Relaxed structures from a DFT study of these cases:
- a 2-atom Ta cluster on Si(111), with one CH3 on each top Si atom
- a single Ta adatom on Si(111), with one CH3 on each top Si atom
- a 3-atom Ta cluster on Si(111), with one CH3 on each top Si atom
- a 4-atom Ta cluster on Si(111), with one CH3 on each top Si atom
- a 5-atom Ta cluster on Si(111), with one CH3 on each top Si atom
- a 6-atom Ta cluster on Si(111), with one CH3 on each top Si atom

They can include metastable forms and reference structures, such as a clean host or a free molecule. Learned potentials proposed many of the starting structures, and made any amorphous part.

A slab (C9H36Si54Ta, net moment 5 μB), relaxed in r2SCAN+rVV10 with the first 27 atoms held:
100
Lattice="11.531 0 0 -5.7655 9.9861 0 0 0 29.4" pbc="T T F"
H 1.919 1.111 2
H 5.762 1.111 2
H 9.606 1.111 2
H -0.003 4.44 2
H 3.841 4.44 2
H 7.684 4.44 2
H -1.925 7.769 2
H 1.919 7.769 2
H 5.762 7.769 2
Si 1.919 1.111 3.496
Si 5.762 1.111 3.496
Si 9.606 1.111 3.496
Si -0.003 4.44 3.496
Si 3.841 4.44 3.496
Si 7.684 4.44 3.496
Si -1.925 7.769 3.496
Si 1.919 7.769 3.496
Si 5.762 7.769 3.496
Si 3.841 0.002 4.28
Si 7.684 0.002 4.28
Si 11.528 0.002 4.28
Si 1.919 3.33 4.28
Si 5.762 3.33 4.28
Si 9.606 3.33 4.28
Si -0.003 6.659 4.28
Si 3.841 6.659 4.28
Si 7.684 6.659 4.28
Si -0.002 0.004 6.628
Si 3.837 0.004 6.626
Si 7.684 0.003 6.628
Si 1.919 3.327 6.627
Si 5.763 3.331 6.629
Si 9.606 3.331 6.629
Si -0.005 6.657 6.628
Si 3.842 6.659 6.628
Si 7.684 6.66 6.629
Si -0.004 2.222 7.416
Si 3.841 2.221 7.414
Si 7.684 2.221 7.414
Si -1.926 5.549 7.414
Si 1.919 5.546 7.405
Si 5.763 5.55 7.414
Si -3.848 8.879 7.413
Si -0.007 8.88 7.401
Si 3.842 8.88 7.408
Si -0.021 8.888 9.748
Si -0.005 2.22 9.767
Si 3.839 2.223 9.764
Si 7.685 2.222 9.764
Si -1.926 5.549 9.764
Si 1.918 5.535 9.752
Si 5.763 5.549 9.764
Si -3.848 8.881 9.762
Si 3.849 8.884 9.757
Si 1.908 7.769 10.484
Si 1.918 1.113 10.556
Si 5.763 1.115 10.553
Si 9.604 1.112 10.56
Si -0.006 4.44 10.557
Si 3.843 4.441 10.557
Si 7.684 4.439 10.556
Si -1.929 7.767 10.553
Si 5.766 7.767 10.554
C 1.87 7.764 12.402
C 1.922 1.12 12.462
C 5.77 1.098 12.459
C 9.615 1.113 12.466
C 3.85 4.427 12.461
C 7.684 4.436 12.462
C 0.002 4.457 12.463
C -1.933 7.775 12.46
C 5.77 7.78 12.459
H 2.946 7.624 12.686
H 5.162 0.279 12.848
H 6.784 0.979 12.848
H 10.632 1.021 12.85
H 1.517 2.056 12.849
H 4.862 4.285 12.844
H -0.442 5.377 12.848
H 1.262 6.934 12.768
H -2.543 6.959 12.85
H -2.342 8.711 12.845
H 1.482 8.713 12.777
H 5.379 8.724 12.845
H 1.316 0.303 12.859
H 9.036 0.279 12.878
H 2.934 1.007 12.852
H 5.368 2.03 12.86
H 9.19 2.038 12.86
H -0.572 3.62 12.865
H 3.228 3.619 12.85
H 7.088 3.609 12.851
H 8.697 4.332 12.853
H 1.018 4.386 12.858
H 3.474 5.367 12.882
H 7.264 5.364 12.856
H 5.147 6.976 12.866
H -0.926 7.66 12.863
H 6.779 7.65 12.856
Ta 2.924 7.702 14.791

A slab (C9H36Si54Ta, net moment 3 μB), relaxed in r2SCAN+rVV10 with the first 27 atoms held:
100
Lattice="11.531 0 0 -5.7655 9.9861 0 0 0 29.4" pbc="T T F"
H 1.919 1.111 2
H 5.762 1.111 2
H 9.606 1.111 2
H -0.003 4.44 2
H 3.841 4.44 2
H 7.684 4.44 2
H -1.925 7.769 2
H 1.919 7.769 2
H 5.762 7.769 2
Si 1.919 1.111 3.496
Si 5.762 1.111 3.496
Si 9.606 1.111 3.496
Si -0.003 4.44 3.496
Si 3.841 4.44 3.496
Si 7.684 4.44 3.496
Si -1.925 7.769 3.496
Si 1.919 7.769 3.496
Si 5.762 7.769 3.496
Si 3.841 0.002 4.28
Si 7.684 0.002 4.28
Si 11.528 0.002 4.28
Si 1.919 3.33 4.28
Si 5.762 3.33 4.28
Si 9.606 3.33 4.28
Si -0.003 6.659 4.28
Si 3.841 6.659 4.28
Si 7.684 6.659 4.28
Si 3.839 0 6.626
Si 7.685 0.001 6.626
Si 11.528 0.001 6.627
Si -1.924 3.331 6.626
Si 1.914 3.331 6.624
Si 5.761 3.332 6.626
Si -0.003 6.656 6.625
Si 3.84 6.659 6.627
Si 7.684 6.659 6.627
Si -0.004 2.219 7.414
Si 3.837 2.221 7.402
Si 7.685 2.222 7.405
Si -1.925 5.55 7.414
Si 1.919 5.548 7.412
Si 5.763 5.55 7.412
Si -3.847 8.877 7.414
Si -0.003 8.874 7.404
Si 3.842 8.878 7.412
Si 3.829 2.228 9.746
Si 7.694 2.227 9.75
Si 0.001 8.866 9.749
Si -0.002 2.221 9.762
Si 1.919 5.547 9.759
Si -1.923 5.551 9.761
Si 5.765 5.551 9.759
Si -3.844 8.878 9.761
Si 3.845 8.877 9.758
Si 5.76 1.111 10.488
Si 3.845 4.441 10.55
Si 1.926 7.765 10.548
Si 1.919 1.11 10.555
Si 9.607 1.109 10.552
Si -0.002 4.44 10.553
Si 7.686 4.442 10.554
Si -1.922 7.769 10.554
Si 5.766 7.768 10.553
C 5.718 1.115 12.409
C 1.912 1.115 12.461
C 9.583 1.115 12.459
C -0.005 4.439 12.458
C 3.849 4.429 12.455
C 7.691 4.442 12.459
C -1.921 7.781 12.46
C 1.927 7.751 12.451
C 5.761 7.771 12.458
H 1.296 0.302 12.849
H 5.094 0.3 12.778
H 6.76 0.97 12.756
H 9.155 2.045 12.844
H 1.507 2.052 12.847
H 5.334 2.066 12.783
H -0.618 3.625 12.849
H 3.249 3.605 12.845
H 4.862 4.321 12.847
H 8.706 4.346 12.849
H 1.306 6.942 12.839
H 5.16 6.949 12.85
H 2.938 7.613 12.839
H -2.354 8.707 12.845
H 5.347 8.702 12.848
H 8.984 0.286 12.85
H 2.918 0.996 12.869
H 10.589 1.017 12.872
H 7.105 3.613 12.864
H 1.005 4.318 12.853
H -0.405 5.376 12.85
H 3.437 5.358 12.853
H 7.268 5.368 12.852
H -2.512 6.953 12.855
H -0.91 7.694 12.863
H 6.773 7.664 12.853
H 1.545 8.688 12.866
Ta 6.666 0.949 15.066

A slab (C9H36Si54Ta, net moment 1 μB), relaxed in r2SCAN+rVV10 with the first 27 atoms held:
100
Lattice="11.531 0 0 -5.7655 9.9861 0 0 0 29.4" pbc="T T F"
H 1.919 1.111 2
H 5.762 1.111 2
H 9.606 1.111 2
H -0.003 4.44 2
H 3.841 4.44 2
H 7.684 4.44 2
H -1.925 7.769 2
H 1.919 7.769 2
H 5.762 7.769 2
Si 1.919 1.111 3.496
Si 5.762 1.111 3.496
Si 9.606 1.111 3.496
Si -0.003 4.44 3.496
Si 3.841 4.44 3.496
Si 7.684 4.44 3.496
Si -1.925 7.769 3.496
Si 1.919 7.769 3.496
Si 5.762 7.769 3.496
Si 3.841 0.002 4.28
Si 7.684 0.002 4.28
Si 11.528 0.002 4.28
Si 1.919 3.33 4.28
Si 5.762 3.33 4.28
Si 9.606 3.33 4.28
Si -0.003 6.659 4.28
Si 3.841 6.659 4.28
Si 7.684 6.659 4.28
Si 3.84 0.007 6.634
Si 7.692 0.002 6.628
Si 11.519 0.008 6.633
Si 1.914 3.33 6.632
Si 5.763 3.333 6.633
Si 9.605 3.32 6.619
Si 3.844 6.644 6.644
Si 0.039 6.675 6.617
Si 7.649 6.679 6.617
Si -1.924 5.585 7.263
Si -0.007 2.225 7.424
Si 3.838 2.226 7.421
Si 7.682 2.22 7.412
Si -3.851 8.89 7.421
Si 0.001 8.885 7.414
Si 3.84 8.867 7.416
Si 1.924 5.536 7.451
Si 5.769 5.539 7.461
Si -1.98 5.467 9.55
Si 3.836 2.223 9.774
Si 7.706 2.198 9.756
Si -0.039 2.252 9.773
Si 1.868 5.505 9.814
Si 5.81 5.509 9.83
Si 3.838 8.849 9.765
Si -3.874 8.884 9.781
Si 0.027 8.862 9.771
Si -1.922 7.704 10.436
Si 1.896 1.142 10.559
Si 5.76 1.112 10.556
Si 9.606 1.08 10.556
Si 3.839 4.436 10.583
Si 7.758 4.38 10.629
Si -0.12 4.464 10.623
Si 1.927 7.728 10.57
Si 5.755 7.745 10.569
Ta -1.941 5.535 12.202
H -1.588 8.856 12.403
C 1.839 1.225 12.458
C 5.777 1.157 12.462
C 9.565 1.151 12.455
C 3.867 4.449 12.485
C 1.915 7.746 12.47
C 5.746 7.824 12.469
C -2.04 7.859 12.465
H 0.851 0.943 12.825
H 8.549 1.021 12.829
H 6.247 2.083 12.807
H 9.921 2.127 12.793
H 2.026 2.249 12.787
H 0.917 7.512 12.847
H 6.116 8.789 12.82
H 6.342 0.321 12.879
H 10.193 0.381 12.906
H 2.576 0.577 12.936
H 4.767 1.127 12.874
H 4.524 3.671 12.876
H 2.868 4.296 12.9
H 4.24 5.407 12.851
H 2.591 6.986 12.866
H 6.377 7.043 12.896
H 4.737 7.691 12.863
H -3.034 7.977 12.904
H 2.223 8.715 12.867
H -1.357 7.373 13.2
H 0.6 5.164 13.499
C -0.449 5.007 13.748
H 7.214 5.406 13.721
H -0.577 3.933 13.937
C 8.277 5.275 13.944
H 8.389 4.228 14.258
H -0.675 5.518 14.692
H -3.002 5.899 14.809

A slab (C9H36Si54Ta, net moment 5 μB), relaxed in PBEsol with the first 27 atoms held:
100
Lattice="11.531 0 0 -5.7655 9.9861 0 0 0 29.4" pbc="T T F"
H 1.919 1.111 2
H 5.762 1.111 2
H 9.606 1.111 2
H -0.003 4.44 2
H 3.841 4.44 2
H 7.684 4.44 2
H -1.925 7.769 2
H 1.919 7.769 2
H 5.762 7.769 2
Si 1.919 1.111 3.496
Si 5.762 1.111 3.496
Si 9.606 1.111 3.496
Si -0.003 4.44 3.496
Si 3.841 4.44 3.496
Si 7.684 4.44 3.496
Si -1.925 7.769 3.496
Si 1.919 7.769 3.496
Si 5.762 7.769 3.496
Si 3.841 0.002 4.28
Si 7.684 0.002 4.28
Si 11.528 0.002 4.28
Si 1.919 3.33 4.28
Si 5.762 3.33 4.28
Si 9.606 3.33 4.28
Si -0.003 6.659 4.28
Si 3.841 6.659 4.28
Si 7.684 6.659 4.28
Si 7.687 0.001 6.625
Si 11.528 0.003 6.626
Si -1.922 3.333 6.624
Si 1.915 3.335 6.623
Si 5.763 3.333 6.625
Si -0.002 6.654 6.624
Si 3.842 6.66 6.627
Si 7.685 6.659 6.626
Si -1.926 9.985 6.625
Si -0.003 2.222 7.406
Si 3.836 2.222 7.39
Si 7.687 2.223 7.397
Si -1.925 5.551 7.409
Si 1.922 5.551 7.41
Si 5.764 5.55 7.408
Si -3.848 8.878 7.406
Si -0.002 8.873 7.395
Si 3.842 8.879 7.408
Si 3.813 2.235 9.733
Si 7.693 2.227 9.742
Si -0.005 8.859 9.74
Si -0.005 2.226 9.754
Si -1.927 5.547 9.758
Si 1.918 5.555 9.76
Si 5.765 5.55 9.756
Si -3.848 8.877 9.752
Si 3.843 8.878 9.757
Si 5.743 1.112 10.449
Si 1.911 1.108 10.544
Si 9.608 1.111 10.541
Si -0.002 4.444 10.548
Si 3.843 4.444 10.544
Si -1.93 7.768 10.545
Si 5.763 7.768 10.547
Si 7.683 4.439 10.55
Si 1.923 7.775 10.552
C 5.707 1.109 12.376
C 9.625 1.139 12.446
C 3.86 4.411 12.45
C 1.904 1.116 12.45
C 7.707 4.434 12.457
C 0.007 4.455 12.453
C -1.927 7.785 12.452
C 1.936 7.763 12.456
C 5.768 7.765 12.452
H 6.824 0.939 12.575
H 5.079 0.275 12.733
H 5.344 2.084 12.742
H 1.257 0.314 12.837
H 10.637 0.955 12.841
H 1.524 2.074 12.836
H 9.285 2.118 12.826
H 3.206 3.613 12.836
H 4.878 4.234 12.836
H 1.026 4.3 12.841
H 8.741 4.36 12.831
H -0.359 5.419 12.839
H 5.129 6.958 12.845
H 2.949 7.551 12.834
H 6.786 7.612 12.843
H -2.365 8.72 12.836
H 5.389 8.72 12.849
H 8.95 0.367 12.872
H 2.914 0.96 12.862
H 7.144 3.58 12.878
H -0.636 3.659 12.857
H 3.504 5.368 12.864
H 7.267 5.361 12.86
H -2.52 6.948 12.853
H 1.257 6.992 12.852
H -0.903 7.699 12.852
H 1.627 8.74 12.89
Ta 6.803 0.933 14.572

A slab (C9H36Si54Ta, net moment 3 μB), relaxed in rev-vdW-DF2 with the first 27 atoms held:
100
Lattice="11.531 0 0 -5.7655 9.9861 0 0 0 29.4" pbc="T T F"
H 1.919 1.111 2
H 5.762 1.111 2
H 9.606 1.111 2
H -0.003 4.44 2
H 3.841 4.44 2
H 7.684 4.44 2
H -1.925 7.769 2
H 1.919 7.769 2
H 5.762 7.769 2
Si 1.919 1.111 3.496
Si 5.762 1.111 3.496
Si 9.606 1.111 3.496
Si -0.003 4.44 3.496
Si 3.841 4.44 3.496
Si 7.684 4.44 3.496
Si -1.925 7.769 3.496
Si 1.919 7.769 3.496
Si 5.762 7.769 3.496
Si 3.841 0.002 4.28
Si 7.684 0.002 4.28
Si 11.528 0.002 4.28
Si 1.919 3.33 4.28
Si 5.762 3.33 4.28
Si 9.606 3.33 4.28
Si -0.003 6.659 4.28
Si 3.841 6.659 4.28
Si 7.684 6.659 4.28
Si 3.84 0.001 6.636
Si 7.685 0.002 6.636
Si 11.527 0.002 6.636
Si 1.916 3.332 6.635
Si 5.762 3.331 6.636
Si 9.606 3.332 6.635
Si -0.003 6.657 6.636
Si 3.84 6.659 6.637
Si 7.684 6.659 6.637
Si -0.004 2.221 7.428
Si 3.837 2.222 7.423
Si 7.685 2.222 7.426
Si 1.919 5.549 7.43
Si -1.925 5.55 7.43
Si 5.762 5.55 7.43
Si -3.848 8.878 7.43
Si -0.003 8.876 7.426
Si 3.841 8.878 7.429
Si -0.002 2.222 9.785
Si 3.833 2.226 9.778
Si 7.694 2.227 9.782
Si -1.924 5.549 9.788
Si 1.919 5.55 9.788
Si 5.763 5.552 9.787
Si -3.848 8.88 9.787
Si -0.002 8.868 9.782
Si 3.841 8.877 9.786
Si 5.763 1.111 10.54
Si 1.917 1.111 10.583
Si 9.609 1.11 10.581
Si -0.003 4.439 10.584
Si 3.843 4.442 10.583
Si 7.684 4.443 10.585
Si -1.928 7.768 10.582
Si 1.922 7.768 10.586
Si 5.763 7.77 10.585
C 1.905 1.112 12.499
C 5.705 1.123 12.47
C 9.601 1.117 12.496
C -0.002 4.435 12.499
C 3.845 4.433 12.499
C 7.689 4.447 12.5
C -1.924 7.772 12.496
C 1.924 7.758 12.5
C 5.758 7.771 12.501
H 5.05 0.318 12.83
H 5.328 2.087 12.839
H 1.269 0.302 12.883
H 8.972 0.307 12.895
H 2.914 0.97 12.91
H 6.737 0.957 12.863
H 10.614 0.983 12.899
H 1.512 2.062 12.889
H 9.208 2.068 12.884
H -0.633 3.625 12.892
H 3.217 3.62 12.891
H 7.073 3.631 12.906
H 1.014 4.293 12.893
H 4.862 4.297 12.893
H 8.709 4.32 12.891
H -0.389 5.385 12.896
H 3.455 5.381 12.898
H 7.292 5.393 12.894
H 1.297 6.943 12.89
H 5.141 6.949 12.892
H -2.588 6.994 12.898
H -0.914 7.586 12.885
H 2.942 7.616 12.89
H 6.775 7.65 12.899
H -2.27 8.739 12.888
H 1.541 8.704 12.914
H 5.351 8.713 12.894
Ta 6.627 0.838 15.248

A slab (C9H36Si54Ta2), relaxed in r2SCAN+rVV10 with the first 27 atoms held:
101
Lattice="11.531 0 0 -5.7655 9.9861 0 0 0 29.4" pbc="T T F"
H 1.919 1.111 2
H 5.762 1.111 2
H 9.606 1.111 2
H -0.003 4.44 2
H 3.841 4.44 2
H 7.684 4.44 2
H -1.925 7.769 2
H 1.919 7.769 2
H 5.762 7.769 2
Si 1.919 1.111 3.496
Si 5.762 1.111 3.496
Si 9.606 1.111 3.496
Si -0.003 4.44 3.496
Si 3.841 4.44 3.496
Si 7.684 4.44 3.496
Si -1.925 7.769 3.496
Si 1.919 7.769 3.496
Si 5.762 7.769 3.496
Si 3.841 0.002 4.28
Si 7.684 0.002 4.28
Si 11.528 0.002 4.28
Si 1.919 3.33 4.28
Si 5.762 3.33 4.28
Si 9.606 3.33 4.28
Si -0.003 6.659 4.28
Si 3.841 6.659 4.28
Si 7.684 6.659 4.28
Si 3.843 0.004 6.629
Si 7.687 0.003 6.634
Si -1.915 3.334 6.624
Si 1.916 3.313 6.616
Si 5.76 3.334 6.625
Si -0.006 6.669 6.63
Si 3.837 6.66 6.63
Si 7.682 6.661 6.628
Si 5.761 9.984 6.63
Si -0.003 2.213 7.416
Si 3.842 2.222 7.409
Si 7.69 2.231 7.391
Si 1.912 5.53 7.374
Si -1.926 5.554 7.411
Si 5.76 5.552 7.413
Si -3.844 8.88 7.414
Si -0.002 8.889 7.434
Si 3.842 8.878 7.431
Si 7.689 2.243 9.73
Si 1.916 5.477 9.704
Si -0.021 2.191 9.767
Si 3.857 2.192 9.755
Si 5.759 5.548 9.763
Si -1.925 5.553 9.759
Si -3.843 8.879 9.762
Si 0.002 8.864 9.802
Si 3.843 8.865 9.795
Si -0.018 4.414 10.538
Si 3.843 4.417 10.538
Si 1.923 7.699 10.47
Si 1.924 1.11 10.551
Si 5.82 1.113 10.553
Si 9.55 1.099 10.561
Si 7.684 4.451 10.556
Si -1.93 7.766 10.57
Si 5.777 7.765 10.567
C 5.81 1.45 12.427
C -0.062 4.408 12.446
C 3.762 4.513 12.442
C 1.896 7.527 12.393
C 1.986 1.129 12.456
C 9.597 1.236 12.46
H 5.929 2.536 12.472
C 7.664 4.494 12.467
C -1.918 7.786 12.475
C 5.827 7.791 12.47
H 9.805 2.292 12.658
H 1.972 6.482 12.689
H 2.63 0.33 12.831
H 10.457 0.674 12.831
H 4.825 1.212 12.835
H 2.385 2.078 12.82
H -1.085 4.253 12.793
H 2.744 4.339 12.795
H 6.643 4.585 12.842
H 8.227 5.354 12.835
H 4.076 5.5 12.788
H 6.206 8.749 12.831
Ta 1.826 9.754 12.812
H 0.997 0.994 12.895
H 0.555 3.609 12.859
H 8.095 3.593 12.907
H 4.404 3.775 12.923
H 0.273 5.354 12.871
H -1.345 6.947 12.875
H 6.479 7.006 12.855
H 4.838 7.647 12.908
H -2.928 7.726 12.882
H 0.942 7.833 12.927
H -1.455 8.702 12.855
H 2.769 7.946 13.003
H 8.832 1.096 13.395
H 6.48 1.176 13.42
Ta 1.736 9.875 15.131

A slab (C9H36Si54Ta2), relaxed in r2SCAN+rVV10 with the first 27 atoms held:
101
Lattice="11.531 0 0 -5.7655 9.9861 0 0 0 29.4" pbc="T T F"
H 1.919 1.111 2
H 5.762 1.111 2
H 9.606 1.111 2
H -0.003 4.44 2
H 3.841 4.44 2
H 7.684 4.44 2
H -1.925 7.769 2
H 1.919 7.769 2
H 5.762 7.769 2
Si 1.919 1.111 3.496
Si 5.762 1.111 3.496
Si 9.606 1.111 3.496
Si -0.003 4.44 3.496
Si 3.841 4.44 3.496
Si 7.684 4.44 3.496
Si -1.925 7.769 3.496
Si 1.919 7.769 3.496
Si 5.762 7.769 3.496
Si 3.841 0.002 4.28
Si 7.684 0.002 4.28
Si 11.528 0.002 4.28
Si 1.919 3.33 4.28
Si 5.762 3.33 4.28
Si 9.606 3.33 4.28
Si -0.003 6.659 4.28
Si 3.841 6.659 4.28
Si 7.684 6.659 4.28
Si 3.84 0.008 6.636
Si 1.926 3.319 6.622
Si 5.769 3.338 6.629
Si 9.605 3.331 6.627
Si -0.016 6.642 6.63
Si -3.847 6.668 6.628
Si 3.834 6.661 6.634
Si 1.914 9.98 6.637
Si 5.754 9.985 6.612
Si 0 2.213 7.384
Si 3.853 2.229 7.423
Si 7.685 2.217 7.409
Si -1.937 5.548 7.423
Si 1.908 5.535 7.401
Si 5.764 5.558 7.411
Si -3.854 8.892 7.402
Si -0.013 8.855 7.419
Si 3.843 8.882 7.414
Si 0.026 2.223 9.718
Si 1.933 5.532 9.743
Si -3.853 8.915 9.746
Si 3.863 2.23 9.781
Si 7.716 2.243 9.755
Si -1.917 5.566 9.776
Si 5.787 5.581 9.76
Si 0.005 8.892 9.774
Si 3.837 8.901 9.757
Si 5.795 1.126 10.521
Si 9.634 1.133 10.545
Si 3.869 4.46 10.517
Si 7.697 4.453 10.549
Si 1.933 1.139 10.553
Si -0.028 4.417 10.561
Si 1.975 7.731 10.567
Si -1.993 7.765 10.604
Si 5.763 7.799 10.555
C 5.785 1.076 12.438
C 9.645 1.149 12.446
C 0.084 4.317 12.427
C 7.728 4.411 12.448
C 3.809 4.653 12.419
Ta 0.156 8.213 12.374
C 1.906 1.222 12.451
C 5.752 7.806 12.457
C -2.02 7.957 12.478
Ta 1.393 6.052 12.556
H -0.328 6.514 12.619
H 3.708 5.734 12.665
H 10.2 0.297 12.842
H 4.801 0.824 12.841
H 8.631 1.098 12.843
H 6.061 2.051 12.847
H 10.108 2.065 12.816
H 2.153 2.23 12.783
H 0.506 3.37 12.761
H 8.509 3.736 12.8
H 4.727 7.754 12.832
H 6.209 8.718 12.844
H -2.648 8.803 12.762
H 6.55 0.408 12.879
H 2.632 0.549 12.903
H 0.921 0.975 12.85
H 3.019 4.077 12.909
H 6.779 4.067 12.858
H 4.743 4.379 12.914
H -0.883 4.469 12.907
H 7.929 5.401 12.858
H 6.311 6.961 12.861
H -2.385 7.061 12.98
H 2.423 9.083 13.803
C 1.733 8.239 13.916
H 2.432 7.352 14.018
H 1.391 5.595 14.29
H 1.286 8.287 14.917

A slab (C9H36Si54Ta2), relaxed in r2SCAN+rVV10 with the first 27 atoms held:
101
Lattice="11.531 0 0 -5.7655 9.9861 0 0 0 29.4" pbc="T T F"
H 1.919 1.111 2
H 5.762 1.111 2
H 9.606 1.111 2
H -0.003 4.44 2
H 3.841 4.44 2
H 7.684 4.44 2
H -1.925 7.769 2
H 1.919 7.769 2
H 5.762 7.769 2
Si 1.919 1.111 3.496
Si 5.762 1.111 3.496
Si 9.606 1.111 3.496
Si -0.003 4.44 3.496
Si 3.841 4.44 3.496
Si 7.684 4.44 3.496
Si -1.925 7.769 3.496
Si 1.919 7.769 3.496
Si 5.762 7.769 3.496
Si 3.841 0.002 4.28
Si 7.684 0.002 4.28
Si 11.528 0.002 4.28
Si 1.919 3.33 4.28
Si 5.762 3.33 4.28
Si 9.606 3.33 4.28
Si -0.003 6.659 4.28
Si 3.841 6.659 4.28
Si 7.684 6.659 4.28
Si 3.842 0.002 6.628
Si 7.684 0.002 6.629
Si 11.528 0.002 6.628
Si 1.919 3.331 6.63
Si 5.763 3.331 6.628
Si 9.606 3.327 6.629
Si -0.004 6.66 6.628
Si 3.841 6.661 6.627
Si 7.681 6.655 6.623
Si -0.002 2.22 7.417
Si 3.842 2.222 7.413
Si 7.683 2.22 7.415
Si -1.928 5.549 7.404
Si 5.76 5.549 7.413
Si 1.92 5.552 7.409
Si -3.845 8.872 7.4
Si -0.002 8.879 7.414
Si 3.841 8.88 7.414
Si -3.846 8.864 9.744
Si -0.007 2.217 9.77
Si 3.852 2.227 9.764
Si 7.685 2.22 9.766
Si 5.759 5.549 9.763
Si -1.94 5.554 9.75
Si 1.922 5.554 9.756
Si -0.002 8.879 9.765
Si 3.84 8.879 9.764
Si 1.931 1.098 10.513
Si -0.013 4.45 10.517
Si 5.765 1.11 10.561
Si 9.603 1.108 10.563
Si 3.837 4.444 10.56
Si 7.679 4.439 10.556
Si -1.923 7.768 10.551
Si 1.919 7.77 10.557
Si 5.761 7.769 10.553
C 1.961 0.994 12.424
C -0.023 4.503 12.428
C 5.756 1.107 12.467
C 9.602 1.128 12.468
C 7.669 4.444 12.46
C 3.833 4.473 12.461
C -1.917 7.741 12.458
C 1.935 7.786 12.463
C 5.771 7.782 12.459
H 1.329 0.157 12.736
H 2.981 0.83 12.777
H 1.582 1.984 12.811
H 7.048 3.634 12.848
H -0.678 3.727 12.842
H 1.017 4.294 12.758
H 3.468 5.435 12.828
H 7.27 5.383 12.846
H -0.334 5.485 12.785
H -2.498 6.9 12.84
H -0.9 7.648 12.842
H 2.953 7.688 12.845
H 6.785 7.673 12.85
H 1.524 8.721 12.847
H 5.359 8.715 12.849
H 5.189 0.259 12.855
H 9.062 0.273 12.878
H 6.77 1.036 12.864
H 10.622 1.111 12.872
H 5.305 2.02 12.863
H 9.133 2.035 12.852
H 3.188 3.695 12.891
H 4.836 4.324 12.865
H 8.674 4.314 12.865
H 1.345 6.967 12.878
H 5.172 6.962 12.859
H -2.343 8.655 12.873
Ta 1.249 1.623 14.893
Ta 0.894 3.802 14.969

A slab (C9H36Si54Ta2), relaxed in PBEsol with the first 27 atoms held:
101
Lattice="11.531 0 0 -5.7655 9.9861 0 0 0 29.4" pbc="T T F"
H 1.919 1.111 2
H 5.762 1.111 2
H 9.606 1.111 2
H -0.003 4.44 2
H 3.841 4.44 2
H 7.684 4.44 2
H -1.925 7.769 2
H 1.919 7.769 2
H 5.762 7.769 2
Si 1.919 1.111 3.496
Si 5.762 1.111 3.496
Si 9.606 1.111 3.496
Si -0.003 4.44 3.496
Si 3.841 4.44 3.496
Si 7.684 4.44 3.496
Si -1.925 7.769 3.496
Si 1.919 7.769 3.496
Si 5.762 7.769 3.496
Si 3.841 0.002 4.28
Si 7.684 0.002 4.28
Si 11.528 0.002 4.28
Si 1.919 3.33 4.28
Si 5.762 3.33 4.28
Si 9.606 3.33 4.28
Si -0.003 6.659 4.28
Si 3.841 6.659 4.28
Si 7.684 6.659 4.28
Si 3.844 0.004 6.625
Si 7.684 0.002 6.625
Si 1.914 3.327 6.628
Si 5.76 3.333 6.624
Si 9.603 3.326 6.626
Si -0.003 6.658 6.625
Si 3.839 6.66 6.624
Si 7.682 6.657 6.62
Si 5.761 9.985 6.625
Si -0.007 2.216 7.41
Si 3.84 2.224 7.405
Si 7.679 2.221 7.404
Si -1.928 5.548 7.396
Si 1.919 5.548 7.403
Si 5.761 5.552 7.406
Si -3.844 8.876 7.392
Si -0.002 8.877 7.404
Si 3.839 8.877 7.405
Si 7.684 2.221 9.749
Si 1.927 5.547 9.75
Si -1.946 5.559 9.742
Si -3.846 8.866 9.736
Si -0.017 2.204 9.762
Si 3.856 2.23 9.753
Si 5.76 5.553 9.753
Si 0 8.878 9.751
Si 3.835 8.875 9.752
Si 1.935 1.105 10.493
Si 5.767 1.107 10.545
Si -0.02 4.444 10.486
Si 7.677 4.437 10.542
Si -1.921 7.772 10.537
Si 1.916 7.763 10.547
Si 5.76 7.774 10.54
Si 9.587 1.101 10.556
Si 3.846 4.445 10.55
C 1.941 1.031 12.414
C 7.662 4.438 12.446
C -0.031 4.492 12.41
C 3.877 4.495 12.448
C -1.917 7.749 12.444
C 5.789 7.811 12.445
C 5.755 1.093 12.451
C 9.54 1.108 12.458
C 1.933 7.777 12.453
H 1.303 0.179 12.715
H 1.543 2.074 12.719
H 1.049 4.245 12.696
H 5.134 0.266 12.831
H 2.971 0.884 12.791
H 6.773 0.957 12.848
H 8.926 1.942 12.834
H -0.709 3.683 12.781
H 6.985 3.658 12.829
H 4.867 4.204 12.833
H 7.315 5.407 12.837
H -0.323 5.495 12.758
H 3.672 5.519 12.798
H -2.525 6.916 12.831
H -0.892 7.633 12.832
H 2.958 7.647 12.834
H 6.811 7.654 12.826
H 1.546 8.733 12.839
H 5.427 8.78 12.827
H 9.113 0.172 12.85
H 10.552 1.244 12.91
H 5.353 2.035 12.855
H 3.12 3.837 12.924
H 8.665 4.241 12.857
H 1.316 6.966 12.874
H 5.149 7.022 12.87
H -2.324 8.684 12.856
Ta 1.101 1.665 14.653
Ta 0.606 3.786 14.685
